Relaxed structures: C2/m TaSb2(001) on F-43m ZnSe(100)

5 cells of TaSb2(001) on 6 of ZnSe(100), with [110] along [001]; the film is strained by +4.5% and −2.8% in the plane and −0.4% along its normal. The learned potential PET-MAD placed the film on the substrate, for up to three pairs of terminations. DFT then relaxed up to 6 Å on each side of the interface, with the rest of the substrate held and the rest of the film rigid, and the same atoms of each slab alone.

The strained slab of C2/m TaSb2(001) alone (40 Sb and 20 Ta atoms), relaxed in r2SCAN+rVV10:
60
Lattice="3.9914 3.9914 0 -11.9743 11.9743 0 0 0 25.6" pbc="T T F"
Sb 0.027 0.644 6.638
Sb -1.569 3.837 6.638
Sb -3.166 7.03 6.638
Sb -4.763 10.223 6.638
Sb -6.359 13.416 6.638
Ta -4.333 4.453 6.735
Ta 1.255 5.251 6.735
Ta -5.93 7.646 6.735
Ta -7.526 10.839 6.735
Ta -9.123 14.032 6.735
Sb 1.176 3.215 8.617
Sb -0.42 6.408 8.617
Sb -7.605 8.803 8.617
Sb -2.017 9.601 8.617
Sb -9.202 11.996 8.617
Ta -1.532 1.862 9.031
Ta -3.129 5.055 9.031
Ta -4.725 8.248 9.031
Ta -6.322 11.441 9.031
Ta -7.918 14.635 9.031
Sb 0.107 0.693 11.111
Sb -1.49 3.886 11.111
Sb -3.086 7.08 11.111
Sb -4.683 10.273 11.111
Sb -6.279 13.466 11.111
Sb 1.06 5.139 11.561
Sb -6.125 7.533 11.561
Sb -0.537 8.332 11.561
Sb -7.721 10.726 11.561
Sb -9.318 13.92 11.561
Ta -2.879 3.175 13.559
Ta 2.709 3.974 13.559
Ta -4.476 6.368 13.559
Ta -6.072 9.562 13.559
Ta -7.669 12.755 13.559
Sb -0.05 2.611 14.118
Sb -1.646 5.805 14.118
Sb -3.243 8.998 14.118
Sb -10.428 11.393 14.118
Sb -4.839 12.191 14.118
Sb -4.332 4.449 15.745
Sb 1.256 5.247 15.745
Sb -5.929 7.642 15.745
Sb -7.526 10.835 15.745
Sb -9.122 14.028 15.745
Ta 0.119 0.695 16.266
Ta -1.478 3.888 16.266
Ta -3.074 7.081 16.266
Ta -4.671 10.274 16.266
Ta -6.268 13.467 16.266
Sb 0.216 2.736 18.298
Sb -1.381 5.929 18.298
Sb -2.977 9.122 18.298
Sb -10.162 11.517 18.298
Sb -4.574 12.315 18.298
Sb -2.618 3.309 18.882
Sb 2.97 4.108 18.882
Sb -4.214 6.503 18.882
Sb -5.811 9.696 18.882
Sb -7.407 12.889 18.882

The interface (40 Sb, 42 Se, 20 Ta and 42 Zn atoms), relaxed in r2SCAN+rVV10:
144
Lattice="3.9914 3.9914 0 -11.9743 11.9743 0 0 0 48" pbc="T T F"
Se -0.01 1.993 7.069
Se -4.001 5.985 7.069
Se -7.993 9.976 7.069
Zn -0.003 0.492 8.795
Zn 0 3.499 8.791
Zn -3.995 4.484 8.795
Zn -3.992 7.491 8.791
Zn -7.986 8.475 8.795
Zn -7.983 11.482 8.791
Se -1.997 3.993 10.112
Se 1.991 3.994 10.115
Se -5.989 7.984 10.112
Se -2.001 7.985 10.115
Se -9.98 11.976 10.112
Se -5.992 11.976 10.115
Zn -1.974 5.989 11.542
Zn 1.976 5.99 11.544
Zn -5.965 9.981 11.542
Zn -2.016 9.982 11.544
Zn -9.957 13.972 11.542
Zn -6.007 13.973 11.544
Se 0 1.996 12.949
Se -3.991 5.987 12.949
Se 0 5.987 12.949
Se -7.983 9.979 12.949
Se -3.991 9.979 12.949
Se -7.983 13.97 12.949
Zn 0 0 14.36
Zn -3.991 3.991 14.36
Zn 0 3.991 14.36
Zn -7.983 7.983 14.36
Zn -3.991 7.983 14.36
Zn -7.983 11.974 14.36
Se -1.996 3.991 15.771
Se 1.996 3.991 15.771
Se -5.987 7.983 15.771
Se -1.996 7.983 15.771
Se -9.979 11.974 15.771
Se -5.987 11.974 15.771
Zn -1.996 1.996 17.182
Zn 1.996 1.996 17.182
Zn -5.987 5.987 17.182
Zn -1.996 5.987 17.182
Zn -9.979 9.979 17.182
Zn -5.987 9.979 17.182
Se 0 1.996 18.593
Se -3.991 5.987 18.593
Se 0 5.987 18.593
Se -7.983 9.979 18.593
Se -3.991 9.979 18.593
Se -7.983 13.97 18.593
Zn 0 0 20.005
Zn -3.991 3.991 20.005
Zn 0 3.991 20.005
Zn -7.983 7.983 20.005
Zn -3.991 7.983 20.005
Zn -7.983 11.974 20.005
Se 1.989 3.919 21.411
Se -2.01 4.012 21.43
Se -5.947 7.969 21.438
Se -9.986 11.948 21.371
Se -5.978 11.942 21.386
Se -1.997 8.044 21.457
Zn 1.926 5.939 22.749
Zn -5.77 9.982 22.826
Zn -9.809 13.878 22.831
Zn -6.176 13.934 22.757
Zn -2.119 6.032 22.856
Zn -5.902 6.038 22.959
Se -7.998 9.986 23.875
Se 0.034 1.736 24.115
Se -0.057 6.13 24.167
Se -3.861 9.935 24.445
Se -7.974 14.074 24.369
Se -3.959 6.176 24.507
Zn -0.343 3.939 24.806
Zn -7.555 8.12 25.323
Zn -8.061 11.911 25.32
Zn -0.609 8.348 26.065
Se -2.112 3.413 26.418
Zn -3.236 7.882 26.423
Zn -0.488 1.106 26.464
Se -6.408 9.689 26.808
Se -9.811 11.193 26.82
Ta -7.829 11.037 28.535
Ta -2.055 2.217 28.553
Ta -1.557 7.909 28.564
Ta -4.598 9.423 28.603
Ta -10.919 12.609 28.615
Sb -6.019 6.692 28.837
Sb 0.534 3.481 28.899
Sb -2.907 5.157 28.893
Sb -5.216 12.252 28.936
Sb -8.357 13.867 28.95
Sb -0.16 6.356 30.519
Sb 3.101 4.788 30.702
Sb -3.406 7.928 30.681
Sb -6.571 9.543 30.652
Sb -9.716 11.134 30.695
Ta -1.521 3.647 31.056
Ta -4.774 5.191 31.114
Ta -3.962 10.806 31.13
Ta -7.109 12.381 31.147
Ta 1.702 2.043 31.159
Sb 0.496 3.667 33.164
Sb -2.697 5.263 33.164
Sb -5.891 6.86 33.164
Sb -5.092 12.448 33.164
Sb -8.285 14.044 33.164
Sb 1.748 6.216 33.614
Sb -1.445 7.812 33.614
Sb -4.639 9.409 33.614
Sb -7.832 11.006 33.614
Sb -11.025 12.602 33.614
Ta -0.216 2.277 35.611
Ta -3.409 3.874 35.611
Ta -2.61 9.462 35.611
Ta -5.803 11.058 35.611
Ta -8.997 12.655 35.611
Sb 2.414 3.51 36.17
Sb -0.779 5.107 36.17
Sb -3.972 6.703 36.17
Sb -7.165 8.3 36.17
Sb -6.367 13.888 36.17
Sb -2.135 2.42 37.798
Sb -1.337 8.008 37.798
Sb -4.53 9.605 37.798
Sb -7.723 11.201 37.798
Sb -10.916 12.798 37.798
Ta 0.497 3.679 38.319
Ta -2.696 5.275 38.319
Ta -5.889 6.872 38.319
Ta -5.091 12.46 38.319
Ta -8.284 14.056 38.319
Sb 2.538 3.776 40.35
Sb -0.655 5.372 40.35
Sb -3.848 6.969 40.35
Sb -7.041 8.565 40.35
Sb -6.243 14.153 40.35
Sb -0.081 2.539 40.934
Sb -3.274 4.135 40.934
Sb -2.476 9.723 40.934
Sb -5.669 11.32 40.934
Sb -8.862 12.917 40.934

The interface (40 Sb, 42 Se, 20 Ta and 42 Zn atoms), relaxed in r2SCAN+rVV10:
144
Lattice="3.9914 3.9914 0 -11.9743 11.9743 0 0 0 48" pbc="T T F"
Zn 1.99 2.002 7.35
Zn -2.001 5.994 7.35
Zn -5.993 9.985 7.35
Se -0.246 1.996 7.474
Se -4.238 5.988 7.474
Se 0.238 5.988 7.469
Se -8.229 9.979 7.474
Se -3.754 9.979 7.469
Se -7.745 13.97 7.469
Zn -0.005 3.993 8.937
Zn 3.988 3.991 8.936
Zn -3.996 7.985 8.937
Zn -0.004 7.982 8.936
Zn -7.988 11.976 8.937
Zn -3.995 11.974 8.936
Se -2 4.002 10.366
Se 1.991 3.98 10.365
Se -5.991 7.994 10.366
Se -2.001 7.972 10.365
Se -9.983 11.985 10.366
Se -5.992 11.963 10.365
Zn -1.996 1.996 11.777
Zn 1.996 1.996 11.777
Zn -5.987 5.987 11.777
Zn -1.996 5.987 11.777
Zn -9.979 9.979 11.777
Zn -5.987 9.979 11.777
Se 0 1.996 13.188
Se -3.991 5.987 13.188
Se 0 5.987 13.188
Se -7.983 9.979 13.188
Se -3.991 9.979 13.188
Se -7.983 13.97 13.188
Zn 0 0 14.599
Zn -3.991 3.991 14.599
Zn 0 3.991 14.599
Zn -7.983 7.983 14.599
Zn -3.991 7.983 14.599
Zn -7.983 11.974 14.599
Se -1.996 3.991 16.011
Se 1.996 3.991 16.011
Se -5.987 7.983 16.011
Se -1.996 7.983 16.011
Se -9.979 11.974 16.011
Se -5.987 11.974 16.011
Zn -1.996 1.996 17.422
Zn 1.996 1.996 17.422
Zn -5.987 5.987 17.422
Zn -1.996 5.987 17.422
Zn -9.979 9.979 17.422
Zn -5.987 9.979 17.422
Se 0 1.996 18.833
Se -3.991 5.987 18.833
Se 0 5.987 18.833
Se -7.983 9.979 18.833
Se -3.991 9.979 18.833
Se -7.983 13.97 18.833
Zn 0.062 3.986 20.194
Zn -4.11 7.986 20.229
Zn -0.052 7.985 20.203
Zn -11.927 11.972 20.253
Zn -7.928 11.969 20.288
Zn -4.028 11.98 20.296
Se -1.979 4.002 21.483
Se -2.08 8.035 21.532
Se 2.014 3.913 21.632
Se -9.938 11.918 21.68
Se -6.032 8.018 21.759
Se -5.974 11.97 21.824
Zn -2.017 2.024 22.862
Zn -2.068 6.019 22.851
Zn -1.997 9.926 23.067
Zn -9.925 13.881 23.125
Zn -5.924 9.962 23.267
Zn -6.044 14.014 23.254
Se -0.057 6.296 24.237
Se -3.945 5.593 24.282
Se -0.105 1.804 24.378
Zn -0.005 4.049 24.495
Se -8.033 14.185 24.628
Se -3.869 9.927 24.713
Se -7.982 10.163 24.75
Zn -3.838 7.638 25.414
Zn -7.838 12.296 26.141
Sb -6.088 6.952 26.953
Sb -1.697 7.135 27.048
Sb -5.132 13.092 27.015
Sb 1.286 4.475 27.087
Sb -10.515 12.539 27.055
Ta -8.894 11.391 28.893
Ta 1.597 2.58 29.05
Ta -0.115 5.948 28.978
Ta -7.312 8.263 29.022
Ta -1.646 9.036 29.024
Sb -2.815 4.511 29.417
Sb -4.365 7.714 29.421
Sb -6.044 10.85 29.387
Sb -7.603 14.017 29.417
Sb -1.123 1.329 29.464
Sb 0.051 3.933 31.06
Sb -8.723 9.534 31.115
Sb -3.154 10.312 31.099
Sb -10.277 12.626 31.118
Sb -1.541 7.139 31.15
Ta 2.895 3.325 31.592
Ta -4.276 5.753 31.591
Ta 1.283 6.553 31.588
Ta -5.893 8.929 31.604
Ta -7.45 12.122 31.628
Sb -1.036 1.385 33.623
Sb -2.632 4.578 33.623
Sb -4.229 7.771 33.623
Sb -5.825 10.964 33.623
Sb -7.422 14.157 33.623
Sb 1.514 2.637 34.073
Sb -0.083 5.83 34.073
Sb -7.267 8.225 34.073
Sb -1.679 9.023 34.073
Sb -8.864 11.418 34.073
Ta 1.554 4.66 36.108
Ta -5.63 7.055 36.108
Ta -0.042 7.853 36.108
Ta -7.227 10.248 36.108
Ta -8.823 13.441 36.108
Sb -1.143 3.309 36.506
Sb -2.74 6.502 36.506
Sb -4.336 9.695 36.506
Sb -11.521 12.09 36.506
Sb -5.933 12.888 36.506
Sb 1.605 2.688 38.32
Sb 0.009 5.881 38.32
Sb -7.176 8.276 38.32
Sb -1.588 9.074 38.32
Sb -8.772 11.469 38.32
Ta -1.034 1.37 38.545
Ta -2.63 4.563 38.545
Ta -4.227 7.756 38.545
Ta -5.823 10.95 38.545
Ta -7.42 14.143 38.545
Sb -2.262 2.751 40.647
Sb 3.326 3.549 40.647
Sb -3.859 5.944 40.647
Sb -5.455 9.137 40.647
Sb -7.052 12.33 40.647

The strained slab of C2/m TaSb2(001) alone (40 Sb and 20 Ta atoms), relaxed in r2SCAN+rVV10:
60
Lattice="3.9914 3.9914 0 -11.9743 11.9743 0 0 0 26.88" pbc="T T F"
Sb 1.05 4.523 6.632
Sb -6.024 6.795 6.649
Sb -9.141 13.054 6.635
Sb -2.011 6.882 6.695
Sb -9.154 9.243 6.697
Ta 1.443 2.572 8.619
Ta -0.294 5.861 8.611
Ta -7.429 8.221 8.598
Ta -1.803 8.841 8.615
Ta -8.966 11.2 8.635
Sb -1.254 1.261 8.951
Sb -2.966 4.395 9.02
Sb -4.468 7.601 9.039
Sb -6.129 10.76 9.025
Sb -7.645 13.965 9.014
Sb -0.1 3.845 10.665
Sb -3.277 10.208 10.669
Sb -10.455 12.575 10.679
Sb -1.663 7.028 10.808
Sb -8.828 9.39 10.806
Ta 2.715 3.243 11.101
Ta -4.407 5.638 11.189
Ta 1.174 6.438 11.179
Ta -6.023 8.826 11.194
Ta -7.584 12.014 11.191
Sb -1.167 1.282 13.207
Sb -2.764 4.475 13.207
Sb -4.36 7.668 13.207
Sb -5.957 10.861 13.207
Sb -7.553 14.054 13.207
Sb 1.383 2.534 13.658
Sb -0.214 5.727 13.658
Sb -7.399 8.122 13.658
Sb -1.811 8.92 13.658
Sb -8.995 11.315 13.658
Ta 1.423 4.557 15.692
Ta -5.761 6.952 15.692
Ta -0.173 7.75 15.692
Ta -7.358 10.145 15.692
Ta -8.955 13.338 15.692
Sb -1.274 3.206 16.09
Sb -2.871 6.399 16.09
Sb -4.468 9.592 16.09
Sb -11.652 11.987 16.09
Sb -6.064 12.785 16.09
Sb 1.474 2.585 17.905
Sb -0.123 5.778 17.905
Sb -7.307 8.173 17.905
Sb -1.719 8.971 17.905
Sb -8.904 11.366 17.905
Ta -1.165 1.267 18.13
Ta -2.762 4.46 18.13
Ta -4.358 7.653 18.13
Ta -5.955 10.846 18.13
Ta -7.551 14.04 18.13
Sb -2.393 2.648 20.231
Sb 3.195 3.446 20.231
Sb -3.99 5.841 20.231
Sb -5.587 9.034 20.231
Sb -7.183 12.227 20.231
